Relaxed point defects in Hf4Zn41Sc18 (P3)

Each is one defect in a periodic cell, named by the atoms that it adds and removes. Nearby atoms may have rearranged, and its site needn't be the most stable one. Unless it was free, the lattice is the bulk crystal's, which may come from another functional.

One Hf vacancy (Hf3Sc18Zn41, net moment 2.7 μB), relaxed in r2SCAN:
62
Lattice="11.4379 0 0 -17.1569 -9.9055 0 -17.1569 -9.9055 -9.5342" pbc="T T T"
Zn -29.422 -18.872 -9.488
Zn -26.953 -18.404 -9.496
Zn -19.619 -16.983 -9.496
Zn -26.135 -16.044 -9.488
Zn -23.686 -15.583 -9.521
Zn -18.79 -14.611 -9.488
Zn -16.336 -14.14 -9.496
Zn -20.413 -12.721 -9.521
Zn -13.09 -11.318 -9.521
Zn -22.072 -17.493 -9.398
Zn -15.552 -11.761 -9.398
Zn -8.128 -10.368 -9.398
Hf -24.483 -17.95 -7.94
Sc -28.595 -16.509 -7.944
Sc -21.246 -15.069 -7.927
Sc -13.865 -13.688 -7.927
Hf -17.965 -12.228 -7.94
Sc -10.641 -10.865 -7.927
Hf -14.741 -9.444 -7.94
Zn -15.535 -11.779 -6.489
Zn -8.152 -10.373 -6.489
Zn -4.907 -7.565 -6.489
Zn -26.139 -16.046 -6.437
Zn -18.786 -14.614 -6.437
Zn -16.334 -14.147 -6.359
Zn -12.265 -8.962 -6.437
Zn -9.804 -8.497 -6.359
Zn -2.457 -7.072 -6.359
Zn -23.691 -15.578 -6.34
Zn -22.876 -13.207 -6.327
Zn -20.415 -12.728 -6.34
Zn -13.084 -11.316 -6.34
Zn -17.157 -9.906 -6.187
Sc -17.972 -12.286 -4.77
Sc -14.688 -9.421 -4.77
Sc -7.373 -8.009 -4.77
Sc -11.438 -6.604 -4.752
Sc -13.912 -13.677 -4.749
Sc -10.608 -10.83 -4.749
Sc -4.075 -5.21 -4.749
Zn -17.157 -9.906 -3.387
Zn -20.422 -12.741 -3.17
Zn -13.069 -11.315 -3.17
Zn -9.801 -8.487 -3.175
Zn -2.449 -7.079 -3.175
Zn -6.542 -5.66 -3.17
Zn 0.813 -4.245 -3.175
Zn -15.525 -11.785 -3.125
Zn -8.163 -10.379 -3.125
Zn -12.267 -8.962 -3.101
Zn -4.907 -7.552 -3.125
Zn -8.981 -6.143 -3.101
Zn -1.628 -4.706 -3.101
Zn -5.719 -3.302 -3.149
Sc -10.605 -10.836 -1.579
Sc -11.438 -6.604 -1.573
Sc -4.082 -5.209 -1.579
Sc 3.249 -3.766 -1.579
Sc -14.791 -9.449 -1.536
Sc -7.297 -8.085 -1.536
Sc -0.787 -2.277 -1.536
Zn -5.719 -3.302 -0.015
